Relaxed structures from a DFT study of the reaction P(SiH3)3(g) → P(SiH3)2* + SiH3* (dissociative adsorption; the two halves go to the two atoms of one dimer) at whichever two nearby dimer atoms give the lowest path (bare Si and bare Si) on clean Si(001)-2×1

They can include metastable forms and reference structures, such as a clean host or a free molecule. Learned potentials proposed many of the starting structures, and made any amorphous part.

A slab (H41PSi115), relaxed in r2SCAN+rVV10 with the first 64 atoms held:
157
Lattice="15.3748 0 0 0 15.3748 0 0 0 27.5" pbc="T T F"
H 1.922 0.789 6
H 5.766 0.789 6
H 9.609 0.789 6
H 13.453 0.789 6
H 1.922 3.055 6
H 5.766 3.055 6
H 9.609 3.055 6
H 13.453 3.055 6
H 1.922 4.633 6
H 5.766 4.633 6
H 9.609 4.633 6
H 13.453 4.633 6
H 1.922 6.899 6
H 5.766 6.899 6
H 9.609 6.899 6
H 13.453 6.899 6
H 1.922 8.476 6
H 5.766 8.476 6
H 9.609 8.476 6
H 13.453 8.476 6
H 1.922 10.742 6
H 5.766 10.742 6
H 9.609 10.742 6
H 13.453 10.742 6
H 1.922 12.32 6
H 5.766 12.32 6
H 9.609 12.32 6
H 13.453 12.32 6
H 1.922 14.586 6
H 5.766 14.586 6
H 9.609 14.586 6
H 13.453 14.586 6
Si 1.922 1.922 6.968
Si 5.766 1.922 6.968
Si 9.609 1.922 6.968
Si 13.453 1.922 6.968
Si 1.922 5.766 6.968
Si 5.766 5.766 6.968
Si 9.609 5.766 6.968
Si 13.453 5.766 6.968
Si 1.922 9.609 6.968
Si 5.766 9.609 6.968
Si 9.609 9.609 6.968
Si 13.453 9.609 6.968
Si 1.922 13.453 6.968
Si 5.766 13.453 6.968
Si 9.609 13.453 6.968
Si 13.453 13.453 6.968
Si 0 1.922 8.327
Si 3.844 1.922 8.327
Si 7.687 1.922 8.327
Si 11.531 1.922 8.327
Si 0 5.766 8.327
Si 3.844 5.766 8.327
Si 7.687 5.766 8.327
Si 11.531 5.766 8.327
Si 0 9.609 8.327
Si 3.844 9.609 8.327
Si 7.687 9.609 8.327
Si 11.531 9.609 8.327
Si 0 13.453 8.327
Si 3.844 13.453 8.327
Si 7.687 13.453 8.327
Si 11.531 13.453 8.327
Si 3.86 0 9.684
Si 7.626 0 9.682
Si 11.548 0 9.684
Si 15.309 0 9.682
Si 3.911 3.845 9.684
Si 7.672 3.843 9.685
Si 11.588 3.844 9.685
Si 15.357 3.843 9.686
Si 3.865 7.687 9.682
Si 7.624 7.687 9.679
Si 11.544 7.687 9.685
Si 15.308 7.687 9.679
Si 3.911 11.53 9.684
Si 7.672 11.532 9.686
Si 11.588 11.531 9.685
Si 15.357 11.532 9.686
Si 1.889 0 10.94
Si 9.581 0 10.941
Si 1.955 3.843 10.94
Si 1.892 7.687 10.928
Si 9.574 7.688 10.939
Si 1.955 11.531 10.94
Si 9.634 3.85 10.951
Si 9.634 11.526 10.951
Si 5.737 0 11.138
Si 13.424 0 11.143
Si 5.798 3.85 11.145
Si 13.478 3.842 11.14
Si 5.74 7.687 11.139
Si 13.424 7.687 11.138
Si 5.798 11.525 11.145
Si 13.478 11.533 11.14
Si 1.923 1.922 12.269
Si 9.608 1.921 12.268
Si 1.927 5.771 12.26
Si 9.608 5.771 12.269
Si 1.927 9.603 12.259
Si 9.608 9.604 12.269
Si 1.923 13.453 12.269
Si 9.608 13.455 12.269
Si 5.771 1.922 12.546
Si 13.444 5.763 12.544
Si 13.444 9.611 12.544
Si 5.771 13.453 12.545
Si 13.451 1.921 12.552
Si 5.783 5.774 12.555
Si 5.783 9.6 12.556
Si 13.451 13.454 12.552
Si 0.106 1.813 13.805
Si 7.794 1.814 13.802
Si 3.744 2.029 13.799
Si 11.423 2.026 13.807
Si 3.744 5.668 13.797
Si 11.403 5.694 13.769
Si 0.104 5.87 13.782
Si 7.807 5.901 13.822
Si 0.104 9.502 13.782
Si 7.807 9.473 13.821
Si 3.744 9.708 13.797
Si 11.403 9.682 13.768
Si 3.745 13.346 13.799
Si 11.424 13.35 13.807
Si 0.105 13.559 13.805
Si 7.793 13.56 13.802
Si 2.867 0 14.539
Si 10.529 0.001 14.543
Si 0.993 3.845 14.527
Si 8.662 3.857 14.513
Si 2.853 7.688 14.549
Si 0.993 11.527 14.527
Si 8.662 11.517 14.513
Si 10.742 7.688 14.845
Si 3.216 3.849 15.249
Si 10.881 3.867 15.211
Si 0.605 7.686 15.247
Si 3.216 11.525 15.249
Si 10.881 11.509 15.211
Si 0.642 -0.001 15.26
Si 8.304 0 15.265
Si 8.344 7.687 15.328
H 13.682 5.284 16.194
H 13.683 10.092 16.191
P 11.847 7.689 16.915
Si 13.136 5.88 17.432
Si 13.137 9.497 17.43
H 12.265 4.94 18.172
H 12.268 10.437 18.17
H 14.211 6.395 18.31
H 14.214 8.981 18.307
H 9.532 6.455 18.487
H 9.532 8.924 18.485
Si 10.335 7.69 18.598
H 11.127 7.691 19.855

A slab (H41PSi115), relaxed in r2SCAN+rVV10 with the first 64 atoms held:
157
Lattice="15.3748 0 0 0 15.3748 0 0 0 27.5" pbc="T T F"
H 1.922 0.789 6
H 5.766 0.789 6
H 9.609 0.789 6
H 13.453 0.789 6
H 1.922 3.055 6
H 5.766 3.055 6
H 9.609 3.055 6
H 13.453 3.055 6
H 1.922 4.633 6
H 5.766 4.633 6
H 9.609 4.633 6
H 13.453 4.633 6
H 1.922 6.899 6
H 5.766 6.899 6
H 9.609 6.899 6
H 13.453 6.899 6
H 1.922 8.476 6
H 5.766 8.476 6
H 9.609 8.476 6
H 13.453 8.476 6
H 1.922 10.742 6
H 5.766 10.742 6
H 9.609 10.742 6
H 13.453 10.742 6
H 1.922 12.32 6
H 5.766 12.32 6
H 9.609 12.32 6
H 13.453 12.32 6
H 1.922 14.586 6
H 5.766 14.586 6
H 9.609 14.586 6
H 13.453 14.586 6
Si 1.922 1.922 6.968
Si 5.766 1.922 6.968
Si 9.609 1.922 6.968
Si 13.453 1.922 6.968
Si 1.922 5.766 6.968
Si 5.766 5.766 6.968
Si 9.609 5.766 6.968
Si 13.453 5.766 6.968
Si 1.922 9.609 6.968
Si 5.766 9.609 6.968
Si 9.609 9.609 6.968
Si 13.453 9.609 6.968
Si 1.922 13.453 6.968
Si 5.766 13.453 6.968
Si 9.609 13.453 6.968
Si 13.453 13.453 6.968
Si 0 1.922 8.327
Si 3.844 1.922 8.327
Si 7.687 1.922 8.327
Si 11.531 1.922 8.327
Si 0 5.766 8.327
Si 3.844 5.766 8.327
Si 7.687 5.766 8.327
Si 11.531 5.766 8.327
Si 0 9.609 8.327
Si 3.844 9.609 8.327
Si 7.687 9.609 8.327
Si 11.531 9.609 8.327
Si 0 13.453 8.327
Si 3.844 13.453 8.327
Si 7.687 13.453 8.327
Si 11.531 13.453 8.327
Si 3.863 0 9.69
Si 7.625 0 9.681
Si 11.545 0 9.684
Si 15.312 0.001 9.682
Si 3.905 3.841 9.678
Si 7.675 3.841 9.685
Si 11.585 3.843 9.689
Si 15.346 3.842 9.685
Si 3.86 7.688 9.685
Si 7.636 7.688 9.678
Si 11.561 7.688 9.677
Si 15.31 7.688 9.681
Si 3.906 11.533 9.679
Si 7.675 11.533 9.686
Si 11.585 11.531 9.69
Si 15.35 11.531 9.688
Si 1.891 0 10.945
Si 9.576 0 10.942
Si 1.946 3.838 10.929
Si 1.89 7.688 10.94
Si 9.596 7.69 10.927
Si 1.951 11.529 10.936
Si 9.633 3.845 10.961
Si 9.632 11.53 10.962
Si 5.742 0 11.146
Si 13.425 0 11.139
Si 5.794 3.833 11.131
Si 5.746 7.688 11.128
Si 13.432 7.687 11.145
Si 5.794 11.54 11.132
Si 13.472 3.853 11.151
Si 13.473 11.521 11.151
Si 1.925 1.927 12.269
Si 9.609 1.915 12.277
Si 1.912 5.757 12.253
Si 9.675 5.782 12.256
Si 1.921 9.611 12.27
Si 9.672 9.595 12.264
Si 1.923 13.448 12.267
Si 9.609 13.46 12.278
Si 13.453 1.92 12.547
Si 5.757 5.762 12.523
Si 5.758 9.614 12.529
Si 13.452 13.455 12.545
Si 5.776 1.922 12.558
Si 13.428 5.771 12.564
Si 13.43 9.602 12.565
Si 5.776 13.452 12.557
Si 7.812 5.784 13.725
Si 7.808 9.583 13.737
Si 0.106 1.819 13.805
Si 7.799 1.795 13.823
Si 3.745 2.036 13.803
Si 11.43 2.016 13.808
Si 3.73 5.656 13.771
Si 11.407 5.811 13.829
Si 0.099 5.87 13.792
Si 0.098 9.499 13.8
Si 11.409 9.567 13.829
Si 3.744 9.727 13.799
Si 3.742 13.35 13.798
Si 11.431 13.358 13.808
Si 0.105 13.555 13.8
Si 7.799 13.574 13.823
Si 2.855 0.006 14.527
Si 0.987 3.848 14.54
Si 8.739 3.802 14.52
Si 2.861 7.691 14.514
Si 0.983 11.525 14.537
Si 8.742 11.567 14.523
Si 10.539 -0.001 14.554
Si 8.673 7.68 14.852
Si 10.942 3.888 15.179
Si 0.645 7.682 15.247
Si 11.029 7.689 15.244
Si 10.947 11.487 15.183
Si 3.227 3.858 15.26
Si 3.215 11.538 15.262
Si 0.635 15.373 15.252
Si 8.313 15.372 15.297
H 4.991 6.579 16.306
H 5.629 9.771 16.45
H 6.627 4.802 16.802
P 7.715 7.647 16.975
Si 6.066 6.109 17.21
H 7.719 10.672 17.378
Si 6.696 9.605 17.463
H 9.987 6.014 18.195
H 5.636 6.11 18.627
Si 9.284 7.258 18.564
H 10.155 8.446 18.638
H 6.137 9.496 18.831
H 8.513 7.086 19.823

A slab (H41PSi115), relaxed in r2SCAN+rVV10 with the first 64 atoms held:
157
Lattice="15.3748 0 0 0 15.3748 0 0 0 27.5" pbc="T T F"
H 1.922 0.789 6
H 5.766 0.789 6
H 9.609 0.789 6
H 13.453 0.789 6
H 1.922 3.055 6
H 5.766 3.055 6
H 9.609 3.055 6
H 13.453 3.055 6
H 1.922 4.633 6
H 5.766 4.633 6
H 9.609 4.633 6
H 13.453 4.633 6
H 1.922 6.899 6
H 5.766 6.899 6
H 9.609 6.899 6
H 13.453 6.899 6
H 1.922 8.476 6
H 5.766 8.476 6
H 9.609 8.476 6
H 13.453 8.476 6
H 1.922 10.742 6
H 5.766 10.742 6
H 9.609 10.742 6
H 13.453 10.742 6
H 1.922 12.32 6
H 5.766 12.32 6
H 9.609 12.32 6
H 13.453 12.32 6
H 1.922 14.586 6
H 5.766 14.586 6
H 9.609 14.586 6
H 13.453 14.586 6
Si 1.922 1.922 6.968
Si 5.766 1.922 6.968
Si 9.609 1.922 6.968
Si 13.453 1.922 6.968
Si 1.922 5.766 6.968
Si 5.766 5.766 6.968
Si 9.609 5.766 6.968
Si 13.453 5.766 6.968
Si 1.922 9.609 6.968
Si 5.766 9.609 6.968
Si 9.609 9.609 6.968
Si 13.453 9.609 6.968
Si 1.922 13.453 6.968
Si 5.766 13.453 6.968
Si 9.609 13.453 6.968
Si 13.453 13.453 6.968
Si 0 1.922 8.327
Si 3.844 1.922 8.327
Si 7.687 1.922 8.327
Si 11.531 1.922 8.327
Si 0 5.766 8.327
Si 3.844 5.766 8.327
Si 7.687 5.766 8.327
Si 11.531 5.766 8.327
Si 0 9.609 8.327
Si 3.844 9.609 8.327
Si 7.687 9.609 8.327
Si 11.531 9.609 8.327
Si 0 13.453 8.327
Si 3.844 13.453 8.327
Si 7.687 13.453 8.327
Si 11.531 13.453 8.327
Si 3.871 0.001 9.692
Si 7.63 0.002 9.685
Si 3.902 3.842 9.678
Si 7.66 3.843 9.681
Si 11.575 3.844 9.687
Si 15.347 3.844 9.686
Si 3.869 7.687 9.688
Si 7.645 7.684 9.686
Si 11.567 7.69 9.674
Si 15.318 7.69 9.678
Si 3.901 11.533 9.678
Si 7.673 11.534 9.686
Si 11.585 11.53 9.689
Si 15.347 11.53 9.692
Si 11.546 15.372 9.681
Si 15.319 15.373 9.677
Si 1.895 0 10.941
Si 1.945 3.84 10.934
Si 9.617 3.844 10.95
Si 1.895 7.692 10.938
Si 9.613 7.682 10.936
Si 1.949 11.529 10.94
Si 9.585 15.372 10.948
Si 9.632 11.524 10.959
Si 5.782 3.837 11.137
Si 13.463 3.856 11.141
Si 5.754 7.682 11.14
Si 13.439 7.698 11.135
Si 5.788 11.542 11.129
Si 13.43 15.364 11.124
Si 5.749 0.011 11.157
Si 13.468 11.521 11.157
Si 1.923 1.923 12.269
Si 9.546 1.921 12.268
Si 1.912 5.763 12.254
Si 9.619 5.765 12.269
Si 1.919 9.61 12.274
Si 9.666 9.593 12.262
Si 1.92 13.451 12.266
Si 9.605 13.452 12.286
Si 13.471 1.914 12.516
Si 5.775 5.757 12.543
Si 13.44 5.781 12.545
Si 5.753 9.619 12.525
Si 5.787 1.933 12.575
Si 13.422 9.601 12.574
Si 5.769 13.453 12.553
Si 13.447 13.457 12.55
Si 7.798 9.587 13.734
Si 0.102 1.805 13.8
Si 7.814 1.933 13.845
Si 11.443 1.926 13.751
Si 3.743 2.036 13.804
Si 3.731 5.658 13.772
Si 7.823 5.689 13.765
Si 0.097 5.881 13.789
Si 11.429 5.921 13.819
Si 0.093 9.497 13.803
Si 11.393 9.576 13.836
Si 3.742 9.727 13.806
Si 3.737 13.353 13.8
Si 11.428 13.351 13.822
Si 0.102 13.557 13.801
Si 7.787 13.571 13.826
Si 2.85 0.009 14.533
Si 0.962 3.846 14.523
Si 10.487 3.91 14.509
Si 2.864 7.69 14.525
Si 0.979 11.524 14.536
Si 8.743 11.567 14.528
Si 10.46 15.345 14.544
Si 8.584 7.657 14.838
Si 8.253 0.043 15.245
Si 8.281 3.847 15.199
Si 3.187 3.858 15.244
Si 10.951 11.487 15.207
Si 0.642 7.684 15.256
Si 10.953 7.73 15.288
Si 3.208 11.541 15.262
Si 0.626 15.37 15.264
H 5.726 5.484 15.863
H 5.815 10.028 16.597
P 7.607 7.61 16.947
Si 5.76 6.283 17.099
H 4.594 7.201 17.184
H 8.04 10.582 17.481
Si 6.883 9.661 17.556
H 9.838 5.794 18.004
H 5.889 5.46 18.32
Si 9.111 6.97 18.518
H 9.984 8.131 18.789
H 6.359 9.565 18.939
H 8.305 6.628 19.716

A slab (H41PSi115), relaxed in r2SCAN+rVV10 with the first 64 atoms held:
157
Lattice="15.3748 0 0 0 15.3748 0 0 0 27.5" pbc="T T F"
H 1.922 0.789 6
H 5.766 0.789 6
H 9.609 0.789 6
H 13.453 0.789 6
H 1.922 3.055 6
H 5.766 3.055 6
H 9.609 3.055 6
H 13.453 3.055 6
H 1.922 4.633 6
H 5.766 4.633 6
H 9.609 4.633 6
H 13.453 4.633 6
H 1.922 6.899 6
H 5.766 6.899 6
H 9.609 6.899 6
H 13.453 6.899 6
H 1.922 8.476 6
H 5.766 8.476 6
H 9.609 8.476 6
H 13.453 8.476 6
H 1.922 10.742 6
H 5.766 10.742 6
H 9.609 10.742 6
H 13.453 10.742 6
H 1.922 12.32 6
H 5.766 12.32 6
H 9.609 12.32 6
H 13.453 12.32 6
H 1.922 14.586 6
H 5.766 14.586 6
H 9.609 14.586 6
H 13.453 14.586 6
Si 1.922 1.922 6.968
Si 5.766 1.922 6.968
Si 9.609 1.922 6.968
Si 13.453 1.922 6.968
Si 1.922 5.766 6.968
Si 5.766 5.766 6.968
Si 9.609 5.766 6.968
Si 13.453 5.766 6.968
Si 1.922 9.609 6.968
Si 5.766 9.609 6.968
Si 9.609 9.609 6.968
Si 13.453 9.609 6.968
Si 1.922 13.453 6.968
Si 5.766 13.453 6.968
Si 9.609 13.453 6.968
Si 13.453 13.453 6.968
Si 0 1.922 8.327
Si 3.844 1.922 8.327
Si 7.687 1.922 8.327
Si 11.531 1.922 8.327
Si 0 5.766 8.327
Si 3.844 5.766 8.327
Si 7.687 5.766 8.327
Si 11.531 5.766 8.327
Si 0 9.609 8.327
Si 3.844 9.609 8.327
Si 7.687 9.609 8.327
Si 11.531 9.609 8.327
Si 0 13.453 8.327
Si 3.844 13.453 8.327
Si 7.687 13.453 8.327
Si 11.531 13.453 8.327
Si 3.872 0 9.694
Si 7.633 -0.001 9.692
Si 3.901 3.843 9.682
Si 7.657 3.844 9.684
Si 11.567 3.848 9.696
Si 15.35 3.843 9.686
Si 3.869 7.684 9.685
Si 7.642 7.685 9.683
Si 11.571 7.684 9.669
Si 15.322 7.688 9.676
Si 3.896 11.536 9.674
Si 7.672 11.535 9.682
Si 11.593 11.534 9.683
Si 15.35 11.533 9.686
Si 11.541 15.369 9.689
Si 15.316 15.372 9.679
Si 1.895 0 10.939
Si 1.945 3.84 10.94
Si 1.898 7.689 10.937
Si 9.616 7.68 10.921
Si 1.946 11.534 10.937
Si 9.638 11.541 10.941
Si 9.605 3.855 10.968
Si 9.584 15.359 10.97
Si 5.783 3.838 11.144
Si 13.465 3.848 11.141
Si 5.752 7.677 11.137
Si 13.442 7.695 11.13
Si 5.782 11.549 11.117
Si 13.476 11.527 11.15
Si 13.426 15.362 11.131
Si 5.751 0.004 11.164
Si 9.68 9.602 12.21
Si 1.921 1.919 12.27
Si 9.545 1.921 12.276
Si 1.916 5.764 12.26
Si 9.573 5.789 12.284
Si 1.919 9.613 12.26
Si 9.596 13.435 12.316
Si 1.914 13.453 12.267
Si 13.469 1.912 12.527
Si 13.468 5.777 12.539
Si 5.746 9.626 12.497
Si 5.782 1.929 12.576
Si 5.772 5.759 12.556
Si 13.45 9.601 12.556
Si 5.767 13.444 12.564
Si 13.437 13.453 12.557
Si 7.822 9.603 13.632
Si 0.106 1.809 13.805
Si 7.807 1.918 13.847
Si 11.435 1.897 13.764
Si 3.739 2.033 13.805
Si 3.732 5.653 13.775
Si 7.795 5.725 13.831
Si 11.428 5.827 13.769
Si 0.114 5.886 13.809
Si 0.11 9.492 13.802
Si 3.737 9.727 13.777
Si 11.41 9.681 13.783
Si 3.73 13.345 13.801
Si 11.424 13.307 13.844
Si 0.095 13.562 13.8
Si 7.784 13.523 13.852
Si 2.856 0.004 14.54
Si 0.98 3.847 14.53
Si 10.443 3.856 14.538
Si 2.897 7.69 14.547
Si 0.973 11.529 14.525
Si 10.457 15.303 14.547
Si 8.676 11.51 14.702
Si 8.387 7.74 14.943
Si 10.8 7.743 14.989
Si 8.252 0.023 15.231
Si 8.249 3.835 15.205
Si 3.196 11.527 15.248
Si 3.203 3.854 15.25
Si 0.657 7.694 15.28
Si 10.985 11.477 15.3
Si 0.628 15.37 15.264
H 5.825 10.36 16.002
H 4.691 7.85 16.259
H 8.065 11.123 16.414
H 5.844 5.739 16.572
Si 6.954 10.161 16.942
Si 5.692 7.112 17.108
P 7.734 8.074 17.119
Si 11.6 7.639 17.184
H 13.087 7.642 17.15
H 11.132 6.375 17.812
H 11.125 8.791 17.99
H 6.631 10.732 18.274
H 5.171 7.082 18.495

A slab (H41PSi115), relaxed in r2SCAN+rVV10 with the first 64 atoms held:
157
Lattice="15.3748 0 0 0 15.3748 0 0 0 27.5" pbc="T T F"
H 1.922 0.789 6
H 5.766 0.789 6
H 9.609 0.789 6
H 13.453 0.789 6
H 1.922 3.055 6
H 5.766 3.055 6
H 9.609 3.055 6
H 13.453 3.055 6
H 1.922 4.633 6
H 5.766 4.633 6
H 9.609 4.633 6
H 13.453 4.633 6
H 1.922 6.899 6
H 5.766 6.899 6
H 9.609 6.899 6
H 13.453 6.899 6
H 1.922 8.476 6
H 5.766 8.476 6
H 9.609 8.476 6
H 13.453 8.476 6
H 1.922 10.742 6
H 5.766 10.742 6
H 9.609 10.742 6
H 13.453 10.742 6
H 1.922 12.32 6
H 5.766 12.32 6
H 9.609 12.32 6
H 13.453 12.32 6
H 1.922 14.586 6
H 5.766 14.586 6
H 9.609 14.586 6
H 13.453 14.586 6
Si 1.922 1.922 6.968
Si 5.766 1.922 6.968
Si 9.609 1.922 6.968
Si 13.453 1.922 6.968
Si 1.922 5.766 6.968
Si 5.766 5.766 6.968
Si 9.609 5.766 6.968
Si 13.453 5.766 6.968
Si 1.922 9.609 6.968
Si 5.766 9.609 6.968
Si 9.609 9.609 6.968
Si 13.453 9.609 6.968
Si 1.922 13.453 6.968
Si 5.766 13.453 6.968
Si 9.609 13.453 6.968
Si 13.453 13.453 6.968
Si 0 1.922 8.327
Si 3.844 1.922 8.327
Si 7.687 1.922 8.327
Si 11.531 1.922 8.327
Si 0 5.766 8.327
Si 3.844 5.766 8.327
Si 7.687 5.766 8.327
Si 11.531 5.766 8.327
Si 0 9.609 8.327
Si 3.844 9.609 8.327
Si 7.687 9.609 8.327
Si 11.531 9.609 8.327
Si 0 13.453 8.327
Si 3.844 13.453 8.327
Si 7.687 13.453 8.327
Si 11.531 13.453 8.327
Si 3.87 0.001 9.689
Si 7.631 0 9.687
Si 3.896 3.842 9.68
Si 7.66 3.843 9.682
Si 11.572 3.848 9.695
Si 15.347 3.843 9.686
Si 3.867 7.686 9.685
Si 7.638 7.685 9.681
Si 11.569 7.688 9.673
Si 15.32 7.69 9.678
Si 3.895 11.534 9.677
Si 7.674 11.535 9.684
Si 11.593 11.53 9.69
Si 15.352 11.531 9.692
Si 11.547 15.37 9.683
Si 15.318 15.372 9.677
Si 1.939 3.838 10.939
Si 1.896 7.691 10.938
Si 9.609 7.684 10.922
Si 1.947 11.527 10.947
Si 1.896 15.372 10.938
Si 9.611 3.854 10.963
Si 9.637 11.531 10.952
Si 9.587 15.367 10.951
Si 5.781 3.834 11.134
Si 13.466 3.854 11.148
Si 5.751 7.681 11.137
Si 13.44 7.697 11.137
Si 5.785 11.548 11.118
Si 13.43 15.363 11.128
Si 5.748 0.009 11.154
Si 13.477 11.52 11.161
Si 9.655 9.595 12.239
Si 1.919 1.916 12.266
Si 9.546 1.92 12.27
Si 1.908 5.763 12.251
Si 9.582 5.788 12.275
Si 1.921 9.606 12.276
Si 9.607 13.448 12.297
Si 1.921 13.453 12.267
Si 13.472 1.912 12.526
Si 5.768 5.753 12.538
Si 5.747 9.628 12.506
Si 5.78 1.929 12.57
Si 13.471 5.784 12.554
Si 13.456 9.593 12.58
Si 5.764 13.452 12.551
Si 13.453 13.455 12.557
Si 3.723 5.649 13.743
Si 7.794 9.599 13.695
Si 0.107 1.801 13.804
Si 7.807 1.919 13.838
Si 11.437 1.903 13.76
Si 3.738 2.029 13.799
Si 7.794 5.718 13.796
Si 11.423 5.835 13.781
Si 0.124 5.896 13.819
Si 0.123 9.475 13.831
Si 3.743 9.723 13.78
Si 11.398 9.659 13.8
Si 3.737 13.348 13.803
Si 11.433 13.336 13.831
Si 0.109 13.556 13.804
Si 7.778 13.567 13.832
Si 2.854 0.003 14.54
Si 0.976 3.845 14.515
Si 10.436 3.86 14.53
Si 0.989 11.52 14.528
Si 8.726 11.566 14.547
Si 2.972 7.682 14.621
Si 10.451 15.32 14.551
Si 8.343 7.699 14.974
Si 10.764 7.733 15.024
Si 8.246 0.038 15.247
Si 8.24 3.84 15.189
Si 3.193 3.855 15.225
Si 3.213 11.526 15.246
Si 0.686 7.682 15.323
Si 10.948 11.499 15.253
Si 0.629 15.367 15.269
H 5.585 5.57 16.244
H 4.474 7.718 16.158
H 5.943 10.293 16.203
Si 5.497 6.873 16.939
P 7.546 7.757 17.112
Si 11.542 7.698 17.23
H 13.01 7.929 17.24
H 8.107 10.772 17.16
Si 6.901 9.902 17.271
H 11.25 6.375 17.84
H 10.871 8.76 18.023
H 4.922 6.717 18.296
H 6.264 10.099 18.597

A slab (H41PSi115), relaxed in r2SCAN+rVV10 with the first 64 atoms held:
157
Lattice="15.3748 0 0 0 15.3748 0 0 0 27.5" pbc="T T F"
H 1.922 0.789 6
H 5.766 0.789 6
H 9.609 0.789 6
H 13.453 0.789 6
H 1.922 3.055 6
H 5.766 3.055 6
H 9.609 3.055 6
H 13.453 3.055 6
H 1.922 4.633 6
H 5.766 4.633 6
H 9.609 4.633 6
H 13.453 4.633 6
H 1.922 6.899 6
H 5.766 6.899 6
H 9.609 6.899 6
H 13.453 6.899 6
H 1.922 8.476 6
H 5.766 8.476 6
H 9.609 8.476 6
H 13.453 8.476 6
H 1.922 10.742 6
H 5.766 10.742 6
H 9.609 10.742 6
H 13.453 10.742 6
H 1.922 12.32 6
H 5.766 12.32 6
H 9.609 12.32 6
H 13.453 12.32 6
H 1.922 14.586 6
H 5.766 14.586 6
H 9.609 14.586 6
H 13.453 14.586 6
Si 1.922 1.922 6.968
Si 5.766 1.922 6.968
Si 9.609 1.922 6.968
Si 13.453 1.922 6.968
Si 1.922 5.766 6.968
Si 5.766 5.766 6.968
Si 9.609 5.766 6.968
Si 13.453 5.766 6.968
Si 1.922 9.609 6.968
Si 5.766 9.609 6.968
Si 9.609 9.609 6.968
Si 13.453 9.609 6.968
Si 1.922 13.453 6.968
Si 5.766 13.453 6.968
Si 9.609 13.453 6.968
Si 13.453 13.453 6.968
Si 0 1.922 8.327
Si 3.844 1.922 8.327
Si 7.687 1.922 8.327
Si 11.531 1.922 8.327
Si 0 5.766 8.327
Si 3.844 5.766 8.327
Si 7.687 5.766 8.327
Si 11.531 5.766 8.327
Si 0 9.609 8.327
Si 3.844 9.609 8.327
Si 7.687 9.609 8.327
Si 11.531 9.609 8.327
Si 0 13.453 8.327
Si 3.844 13.453 8.327
Si 7.687 13.453 8.327
Si 11.531 13.453 8.327
Si 3.863 -0.001 9.692
Si 15.309 0 9.683
Si 3.903 3.843 9.681
Si 7.671 3.843 9.686
Si 11.581 3.847 9.694
Si 15.348 3.842 9.685
Si 3.861 7.686 9.683
Si 7.636 7.687 9.678
Si 11.566 7.682 9.674
Si 15.314 7.687 9.679
Si 3.901 11.535 9.676
Si 7.674 11.535 9.681
Si 11.596 11.534 9.682
Si 15.355 11.533 9.684
Si 7.626 15.373 9.688
Si 11.537 15.372 9.694
Si 1.889 0 10.944
Si 1.945 3.839 10.935
Si 1.892 7.688 10.939
Si 9.601 7.679 10.919
Si 1.949 11.533 10.936
Si 9.64 11.541 10.939
Si 9.624 3.852 10.967
Si 9.57 15.361 10.965
Si 5.793 3.837 11.137
Si 5.746 7.686 11.127
Si 13.435 7.685 11.141
Si 5.789 11.548 11.122
Si 13.483 11.529 11.144
Si 13.421 15.372 11.143
Si 13.474 3.847 11.15
Si 5.744 15.371 11.154
Si 9.686 9.601 12.21
Si 1.923 1.923 12.27
Si 9.603 1.918 12.281
Si 1.914 5.76 12.257
Si 9.632 5.787 12.279
Si 1.923 9.613 12.263
Si 9.601 13.438 12.307
Si 1.92 13.45 12.269
Si 5.757 5.764 12.535
Si 5.753 9.623 12.505
Si 13.455 9.604 12.548
Si 5.769 1.923 12.56
Si 13.45 1.919 12.553
Si 13.448 5.769 12.561
Si 5.775 13.445 12.567
Si 13.444 13.452 12.551
Si 7.834 9.604 13.642
Si 0.106 1.817 13.804
Si 7.794 1.804 13.824
Si 3.739 2.036 13.808
Si 11.422 2.005 13.806
Si 3.729 5.653 13.774
Si 11.409 5.724 13.805
Si 7.785 5.815 13.791
Si 0.11 5.878 13.806
Si 0.111 9.495 13.801
Si 3.743 9.729 13.782
Si 11.422 9.679 13.778
Si 3.737 13.345 13.803
Si 11.43 13.321 13.828
Si 0.1 13.558 13.8
Si 7.796 13.53 13.853
Si 2.861 0.003 14.538
Si 0.991 3.848 14.535
Si 2.89 7.692 14.534
Si 0.981 11.528 14.53
Si 10.538 15.346 14.547
Si 8.719 3.815 14.559
Si 8.698 11.519 14.687
Si 10.879 7.712 14.971
Si 8.469 7.761 14.961
Si 0.638 -0.001 15.249
Si 10.933 3.856 15.217
Si 3.218 3.857 15.261
Si 0.658 7.69 15.269
Si 3.207 11.529 15.255
Si 10.999 11.487 15.291
Si 8.317 15.366 15.276
H 5.838 10.301 16.079
H 4.791 7.751 16.215
H 8.078 11.093 16.438
H 5.961 5.666 16.617
Si 6.996 10.126 16.99
Si 5.776 7.055 17.107
P 7.8 8.042 17.137
Si 11.615 7.735 17.194
H 13.103 7.717 17.2
H 11.103 6.543 17.916
H 11.142 8.96 17.888
H 6.69 10.67 18.336
H 5.225 7.049 18.483
